Relaxed structures from a DFT study of P on Ga's site at the As core of the 90° Shockley partial in GaAs (F-43m)

They can include metastable forms and reference structures, such as a clean host or a free molecule. Learned potentials proposed many of the starting structures, and made any amorphous part.

The defect in the dipole's cell (As288Ga287P), relaxed in r2SCAN:
576
Lattice="19.6274 -19.6999 0.0151 21.968 19.6999 -0.0305 0 0 16.0337" pbc="T T T"
Ga 22.699 -16.001 0.009
As 15.624 -13.556 0.013
As 22.607 -13.544 0.006
Ga 17.953 -12.733 0.011
As 17.954 -10.264 0.008
As 10.967 -10.205 0.024
Ga 20.276 -9.445 0.005
As 20.327 -6.982 0.006
As 27.211 -6.986 -0.002
Ga 22.646 -6.157 0.002
Ga 29.516 -6.195 0.017
Ga 8.593 -6.098 0.017
Ga 15.709 -6.131 0
As 36.295 -3.878 -0.011
As 22.78 -3.696 0
As 29.59 -3.734 0.009
As 8.502 -3.645 0.016
Ga 3.813 -2.867 0.013
Ga 18.201 -2.867 0
As 18.542 -0.424 0
Ga 1.095 0.401 0.018
As 21.141 2.865 -0.004
As 35.156 2.891 0.008
Ga 16.636 3.743 -0.001
Ga 23.47 3.702 -0.006
Ga 37.525 3.662 -0.008
As 30.592 6.13 0.034
As 16.706 6.177 0.005
As 23.582 6.155 -0.002
Ga 19.002 6.975 -0.002
Ga 25.909 6.977 0.003
Ga 32.92 7.015 0.008
As 12.126 9.403 -0.014
As 19.025 9.419 0.002
As 25.947 9.438 -0.001
Ga 14.423 10.186 0.026
Ga 21.326 10.238 -0.006
Ga 28.271 10.271 0.011
As 21.292 12.688 -0.01
As 28.247 12.734 -0.006
Ga 16.7 13.392 -0.007
Ga 23.589 13.528 -0.013
As 23.481 15.982 -0.024
Ga 18.973 16.569 -0.022
As 3.438 -0.419 0.075
Ga 7.899 0.402 0.056
Ga 30.563 3.644 0.087
As 14.405 12.624 0.068
Ga 31.9 -2.996 0.203
Ga 13.887 0.616 0.269
As 32.503 -0.6 0.707
Ga 11.641 0.609 1.302
As 34.853 -0.603 1.622
Ga 12.181 -6.034 1.944
As 12.245 -3.554 1.852
As 28.847 -0.468 1.943
Ga 24.341 0.424 1.932
Ga 39.237 0.383 1.93
As 10.96 2.93 1.893
Ga 8.695 7.013 1.943
As 16.899 -16.859 1.956
Ga 19.218 -16.013 1.992
As 19.138 -13.554 2.006
As 26.035 -13.504 1.987
Ga 14.454 -12.715 2.018
Ga 21.449 -12.729 2.006
As 21.429 -10.27 2.005
As 28.306 -10.253 1.987
As 14.463 -10.237 2.012
Ga 30.617 -9.503 2
Ga 9.808 -9.355 2.036
Ga 16.8 -9.424 2.013
Ga 23.733 -9.439 2.005
As 30.619 -7.071 2.007
As 16.847 -6.957 2.018
As 23.775 -6.985 2.004
As 9.826 -6.869 2.019
Ga 19.185 -6.151 2.011
Ga 26.081 -6.174 1.999
As 5.026 -3.666 2.026
As 19.318 -3.691 2.015
As 26.187 -3.715 1.995
Ga 35.168 -3.058 1.973
Ga 21.657 -2.86 2
Ga 28.493 -2.925 2.009
Ga 14.691 -2.803 1.979
As 21.986 -0.412 1.984
Ga 17.506 0.408 2.032
As 4.221 2.872 1.996
As 17.713 2.864 2.004
As 24.634 2.871 1.988
Ga 20.017 3.689 2.004
Ga 27 3.678 2
Ga 34.073 3.724 2.001
Ga 6.477 3.755 1.958
Ga 13.203 3.816 1.968
As 20.126 6.143 2.004
As 27.084 6.146 2.002
As 13.262 6.234 2.001
As 34.061 6.192 2.039
Ga 15.568 6.972 2.01
Ga 22.435 6.973 2.004
Ga 29.43 6.962 2.046
As 15.578 9.406 2.026
As 22.476 9.428 2.003
As 29.459 9.449 2.017
Ga 17.873 10.208 2.013
Ga 24.788 10.266 2.003
As 17.844 12.651 2.016
As 24.765 12.726 1.997
Ga 20.141 13.45 2.02
Ga 27.081 13.574 2.002
As 20.052 15.888 2.036
Ga 22.302 16.795 1.982
As 21.936 19.249 1.971
Ga 32.906 -6.286 2.111
Ga 7.345 -2.782 2.063
As 15.214 -0.395 2.061
Ga 4.636 0.425 2.063
As 31.678 2.816 2.149
As 32.892 -3.84 2.228
As 7.02 -0.332 2.201
Ga 31.093 0.425 2.463
As 11.754 -0.353 3.635
Ga 11.195 -2.74 3.914
As 38.099 -0.446 3.915
Ga 27.675 0.409 3.893
Ga 35.754 0.471 3.85
Ga 9.847 3.803 3.921
As 9.837 6.235 3.939
As 20.4 -16.83 3.999
Ga 22.699 -15.999 4.011
As 15.664 -13.545 4.007
As 22.6 -13.548 4.01
Ga 17.985 -12.721 4.011
Ga 24.894 -12.725 4.004
As 17.967 -10.26 4.011
As 24.86 -10.277 4.006
As 10.966 -10.204 4.046
Ga 27.157 -9.479 3.996
Ga 13.302 -9.366 4.01
Ga 20.287 -9.443 4.01
As 20.333 -6.985 4.009
As 27.165 -7.044 4.004
As 13.327 -6.88 3.986
Ga 29.474 -6.331 4.01
Ga 22.647 -6.156 4.005
Ga 15.687 -6.102 4.021
Ga 8.672 -5.981 4.031
As 29.483 -3.914 3.996
As 36.247 -3.776 4.028
As 22.776 -3.7 4.001
As 15.787 -3.637 4.03
As 8.7 -3.476 4.032
Ga 3.789 -2.875 4.02
Ga 25.091 -2.876 3.995
Ga 18.172 -2.849 4.017
As 3.426 -0.422 4.011
As 25.373 -0.424 3.968
Ga 1.103 0.416 3.983
Ga 14.055 0.397 4.048
Ga 20.883 0.414 4.023
As 28.135 2.838 4.03
As 14.278 2.869 3.957
As 21.154 2.865 4.004
As 35.376 2.902 3.958
As 7.561 3.002 3.987
Ga 16.574 3.676 4.002
Ga 23.484 3.696 3.997
Ga 37.731 3.688 3.956
As 16.676 6.13 4.013
As 23.595 6.156 4.002
Ga 18.977 6.943 4.009
Ga 12.129 7.015 4.001
Ga 25.922 6.988 4.004
Ga 32.913 7.019 4.041
As 12.125 9.444 4.008
As 19.014 9.393 4.013
As 25.97 9.458 4.003
Ga 14.435 10.19 4.035
Ga 21.316 10.216 4.015
Ga 28.299 10.313 4.014
As 21.291 12.664 4.022
As 28.308 12.796 4.001
Ga 16.695 13.467 4.016
Ga 23.58 13.522 3.999
As 23.467 15.977 3.992
Ga 18.861 16.795 3.986
As 18.533 -0.408 4.075
Ga 30.541 3.634 4.14
As 30.585 6.122 4.082
As 14.425 12.623 4.075
Ga 31.691 -3.034 4.239
Ga 8.062 0.614 4.285
As 31.176 -0.632 4.776
Ga 10.301 0.604 5.324
As 28.869 -0.614 5.762
As 34.791 -0.46 5.887
Ga 39.259 0.425 5.93
As 10.928 2.928 5.904
As 16.938 -16.824 6.007
Ga 19.253 -15.999 6.014
As 19.148 -13.542 6.019
As 26.031 -13.503 6.023
Ga 14.502 -12.699 6.015
Ga 21.457 -12.725 6.019
As 21.428 -10.268 6.017
As 28.305 -10.259 6.001
As 14.482 -10.229 6.006
Ga 30.607 -9.483 6.029
Ga 9.808 -9.354 6.045
Ga 16.815 -9.422 6.014
Ga 23.73 -9.445 6.009
As 30.609 -7.052 6.038
As 16.859 -6.962 6.009
As 23.762 -6.994 6.012
As 9.825 -6.87 6.037
Ga 19.194 -6.153 6.012
Ga 26.067 -6.202 6.01
Ga 12.178 -6.037 6.011
As 26.145 -3.756 6.008
As 5.002 -3.693 6.015
As 19.329 -3.698 6.008
As 12.233 -3.552 6.007
Ga 28.444 -3.02 5.982
Ga 21.667 -2.868 6.008
Ga 35.089 -2.929 6.008
Ga 7.305 -2.796 6.013
As 22.005 -0.422 6.016
Ga 4.455 0.418 6.048
Ga 24.326 0.432 5.995
As 4.209 2.88 6.006
As 17.692 2.86 6.012
As 24.617 2.877 6.01
Ga 13.221 3.712 5.97
Ga 20.01 3.676 6.006
Ga 26.966 3.701 6.007
Ga 34.225 3.704 6.029
Ga 6.478 3.757 6.014
As 20.121 6.133 6.011
As 13.249 6.162 5.99
As 27.072 6.162 6.017
As 34.143 6.171 6.013
Ga 8.698 7.001 5.961
Ga 15.548 6.953 6.016
Ga 22.434 6.958 6.009
As 15.571 9.397 6.036
As 22.476 9.413 6.014
As 29.453 9.466 6.027
Ga 17.867 10.21 6.011
Ga 24.785 10.253 6.006
As 17.843 12.659 6.011
As 24.757 12.712 6.002
Ga 20.123 13.513 6.004
Ga 27.069 13.554 5.998
As 20.017 15.973 5.993
Ga 22.295 16.821 5.989
As 21.976 19.28 5.966
Ga 32.905 -6.289 6.091
Ga 14.648 -2.777 6.057
As 6.739 -0.39 6.09
Ga 17.332 0.415 6.073
As 31.899 2.837 6.149
Ga 29.41 6.989 6.055
As 32.882 -3.853 6.171
As 14.937 -0.329 6.198
Ga 32.567 0.461 6.461
As 10.19 -0.377 7.636
Ga 10.817 -2.761 7.912
As 25.525 -0.423 7.941
Ga 27.915 0.423 7.905
Ga 35.929 0.403 7.881
Ga 9.857 3.772 7.925
As 20.411 -16.825 8.026
Ga 22.704 -15.996 8.026
As 15.669 -13.528 8.028
As 22.611 -13.539 8.024
Ga 17.992 -12.711 8.028
Ga 24.895 -12.68 8.016
As 10.975 -10.234 8.04
As 17.966 -10.249 8.025
As 24.875 -10.236 8.016
Ga 13.313 -9.409 8.016
Ga 20.287 -9.435 8.023
Ga 27.18 -9.437 8.005
As 20.33 -6.976 8.023
As 27.208 -6.988 8.016
As 13.358 -6.935 7.991
Ga 22.649 -6.154 8.019
Ga 29.511 -6.197 8.035
Ga 8.591 -6.087 8.035
Ga 15.709 -6.136 8.017
As 36.234 -3.79 7.998
As 15.84 -3.681 8.012
As 22.78 -3.694 8.018
As 29.576 -3.738 8.028
As 8.501 -3.636 8.033
Ga 3.812 -2.861 8.03
Ga 18.202 -2.87 8.017
Ga 25.102 -2.865 8.01
As 18.545 -0.427 8.018
As 38.224 -0.439 7.96
Ga 1.104 0.419 8.037
Ga 20.869 0.412 8.002
As 35.428 2.837 8.021
As 7.61 2.885 7.998
As 21.14 2.861 8.013
As 28.184 2.863 7.984
As 14.352 3 8.006
Ga 16.635 3.745 8.015
Ga 23.468 3.694 8.011
Ga 37.744 3.713 8.004
As 23.583 6.146 8.015
As 30.596 6.119 8.048
As 9.83 6.206 7.961
As 16.705 6.181 8.021
Ga 12.129 6.978 7.992
Ga 19 6.98 8.014
Ga 25.906 6.976 8.019
Ga 32.935 6.973 8.02
As 12.13 9.41 8.003
As 19.023 9.427 8.018
As 25.947 9.437 8.015
Ga 14.427 10.2 8.041
Ga 21.322 10.25 8.01
Ga 28.268 10.273 8.028
As 21.287 12.706 8.006
As 28.248 12.737 8.011
Ga 16.69 13.464 8.005
Ga 23.588 13.539 8.004
As 23.478 15.994 7.993
Ga 18.857 16.796 7.994
As 3.442 -0.413 8.092
Ga 7.896 0.405 8.073
Ga 30.583 3.633 8.1
As 14.408 12.64 8.083
Ga 31.886 -3.007 8.23
Ga 13.887 0.617 8.285
As 32.455 -0.617 8.742
Ga 11.64 0.612 9.317
As 34.741 -0.607 9.792
As 12.245 -3.555 9.867
As 10.959 2.932 9.909
As 16.958 -16.816 10.037
Ga 19.267 -15.988 10.037
As 19.157 -13.535 10.032
As 26.033 -13.505 10.006
Ga 14.465 -12.742 10.04
Ga 21.463 -12.717 10.027
As 14.464 -10.257 10.029
As 21.436 -10.261 10.024
As 28.302 -10.257 10.005
Ga 30.612 -9.508 10.018
Ga 9.808 -9.352 10.036
Ga 16.8 -9.432 10.033
Ga 23.739 -9.434 10.024
As 30.61 -7.079 10.025
As 16.845 -6.963 10.036
As 23.776 -6.981 10.022
As 9.826 -6.867 10.027
Ga 19.184 -6.153 10.029
Ga 26.082 -6.173 10.018
Ga 12.182 -6.035 9.957
As 5.028 -3.664 10.041
As 19.318 -3.693 10.034
As 26.186 -3.716 10.017
Ga 35.118 -3.032 10.023
Ga 21.658 -2.862 10.019
Ga 28.491 -2.926 10.034
Ga 14.691 -2.804 9.995
As 28.818 -0.469 9.972
As 21.99 -0.415 10.004
Ga 17.506 0.407 10.047
Ga 24.347 0.42 9.956
Ga 39.275 0.435 9.978
As 4.214 2.874 10.02
As 17.712 2.864 10.02
As 24.635 2.868 10.004
Ga 34.149 3.583 10.04
Ga 20.016 3.687 10.019
Ga 27.001 3.675 10.011
Ga 6.472 3.754 9.979
Ga 13.203 3.819 9.984
As 20.126 6.141 10.017
As 27.083 6.144 10.015
As 34.09 6.089 10.017
As 13.263 6.237 10.017
Ga 8.692 7.011 9.962
Ga 15.569 6.978 10.026
Ga 22.435 6.969 10.015
As 15.579 9.414 10.041
As 22.479 9.423 10.009
As 29.46 9.447 10.028
Ga 17.87 10.229 10.022
Ga 24.788 10.267 10.016
As 17.836 12.679 10.018
As 24.767 12.727 10.009
Ga 20.123 13.508 10.009
Ga 27.081 13.576 10.017
As 20.015 15.964 9.993
Ga 22.291 16.812 9.994
As 21.955 19.268 9.996
Ga 32.896 -6.306 10.129
Ga 7.344 -2.777 10.08
As 15.214 -0.395 10.076
Ga 4.634 0.428 10.084
Ga 29.427 6.96 10.054
As 32.871 -3.873 10.25
As 7.019 -0.328 10.219
As 31.702 2.787 10.152
Ga 31.062 0.408 10.473
As 11.754 -0.353 11.649
Ga 11.194 -2.741 11.928
As 38.092 -0.448 11.922
Ga 27.681 0.409 11.931
Ga 9.847 3.802 11.939
Ga 22.7 -15.999 12.045
As 15.661 -13.55 12.043
As 22.601 -13.547 12.034
Ga 17.982 -12.724 12.035
Ga 24.895 -12.723 12.025
As 17.966 -10.262 12.033
As 24.862 -10.275 12.025
As 10.966 -10.209 12.028
Ga 27.158 -9.475 12.015
Ga 13.302 -9.369 12.019
Ga 20.286 -9.444 12.029
As 20.333 -6.985 12.028
As 27.169 -7.039 12.023
As 13.326 -6.882 11.998
Ga 29.478 -6.322 12.029
Ga 22.648 -6.156 12.025
Ga 15.687 -6.102 12.037
Ga 8.672 -5.982 12.042
As 29.495 -3.903 12.022
As 36.249 -3.785 12.042
As 22.777 -3.7 12.021
As 15.787 -3.637 12.046
As 8.7 -3.477 12.046
Ga 3.789 -2.875 12.032
Ga 25.092 -2.876 12.017
Ga 18.172 -2.849 12.034
As 3.428 -0.423 12.036
As 25.378 -0.424 11.997
Ga 1.107 0.417 12.015
Ga 20.883 0.414 12.04
Ga 35.736 0.45 11.952
As 28.137 2.839 12.037
As 14.277 2.869 11.972
As 21.154 2.865 12.019
As 7.562 3.001 12.006
Ga 16.574 3.676 12.017
Ga 23.484 3.696 12.012
Ga 37.726 3.682 12.018
As 16.675 6.13 12.027
As 9.837 6.234 11.957
As 23.595 6.156 12.016
Ga 18.977 6.944 12.019
Ga 12.129 7.014 12.019
Ga 25.923 6.988 12.018
Ga 32.911 7.011 11.998
As 12.125 9.442 12.025
As 19.013 9.394 12.017
As 25.97 9.457 12.016
Ga 21.316 10.215 12.01
Ga 28.299 10.311 12.025
As 21.291 12.663 11.993
As 28.308 12.795 12.015
Ga 16.695 13.461 12.035
Ga 23.581 13.521 12.008
As 23.467 15.976 11.994
Ga 18.862 16.792 11.99
As 20.401 -16.83 12.05
As 18.533 -0.408 12.092
Ga 14.054 0.397 12.063
As 35.371 2.889 12.061
Ga 30.545 3.629 12.135
As 30.584 6.119 12.083
Ga 14.436 10.186 12.054
As 14.426 12.617 12.094
Ga 31.709 -3.024 12.256
Ga 8.062 0.613 12.304
As 31.25 -0.61 12.797
Ga 10.302 0.602 13.341
As 28.92 -0.596 13.788
As 10.93 2.925 13.921
As 19.129 -13.561 14.045
As 26.033 -13.503 14.042
Ga 14.492 -12.678 14.039
Ga 21.442 -12.737 14.039
As 21.422 -10.277 14.036
As 28.307 -10.258 14.018
As 14.481 -10.212 14.022
Ga 30.609 -9.483 14.046
Ga 9.809 -9.362 14.044
Ga 16.814 -9.416 14.034
Ga 23.726 -9.447 14.027
As 16.86 -6.957 14.027
As 23.764 -6.995 14.03
As 9.825 -6.876 14.044
Ga 19.195 -6.151 14.031
Ga 26.07 -6.197 14.028
Ga 12.177 -6.037 14.024
As 5.001 -3.696 14.029
As 19.329 -3.696 14.026
As 26.157 -3.747 14.028
As 12.232 -3.552 14.021
Ga 28.459 -3.001 14.001
Ga 21.666 -2.866 14.027
Ga 7.306 -2.801 14.029
As 22.004 -0.42 14.035
Ga 24.324 0.435 14.017
Ga 39.225 0.378 13.961
As 4.217 2.876 14.03
As 17.692 2.861 14.027
As 24.619 2.88 14.025
Ga 13.222 3.708 13.986
Ga 20.01 3.678 14.02
Ga 26.969 3.705 14.018
Ga 6.483 3.757 14.034
As 20.121 6.136 14.024
As 13.248 6.157 14.007
As 27.074 6.165 14.03
As 34.11 6.272 13.999
Ga 15.547 6.946 14.033
Ga 8.699 7.001 13.979
Ga 22.433 6.962 14.02
As 22.473 9.417 14.02
As 29.453 9.465 14.038
Ga 17.869 10.189 14.023
Ga 24.785 10.251 14.02
As 17.85 12.629 14.018
As 24.756 12.709 14.013
Ga 20.141 13.452 13.993
Ga 27.068 13.55 14.013
As 20.054 15.893 13.952
Ga 22.305 16.803 14
As 21.959 19.261 13.985
As 16.877 -16.866 14.086
Ga 19.204 -16.024 14.057
As 30.614 -7.049 14.055
Ga 32.911 -6.291 14.11
Ga 35.144 -2.998 14.066
Ga 14.647 -2.776 14.072
As 34.89 -0.505 14.069
As 6.741 -0.395 14.109
Ga 4.459 0.415 14.07
Ga 17.33 0.416 14.088
Ga 34.15 3.844 14.077
Ga 29.415 6.988 14.065
As 15.57 9.387 14.054
As 32.903 -3.85 14.189
As 14.935 -0.328 14.213
As 31.87 2.874 14.153
Ga 32.639 0.532 14.519
As 10.191 -0.38 15.653
Ga 10.816 -2.765 15.929
P 36.167 0.333 15.88
Ga 27.926 0.426 15.919
Ga 9.861 3.769 15.941
As 20.407 -16.841 16.042
Ga 24.891 -12.681 16.033
As 24.874 -10.237 16.032
Ga 13.311 -9.395 16.032
Ga 27.18 -9.436 16.021
As 13.357 -6.924 16.007
As 15.839 -3.676 16.029
Ga 25.101 -2.862 16.025
As 38.29 -0.726 15.963
As 25.53 -0.421 15.959
Ga 20.864 0.417 16.017
As 7.616 2.881 16.015
As 28.173 2.868 16.002
As 14.352 2.998 16.023
As 9.83 6.203 15.978
Ga 12.128 6.972 16.009
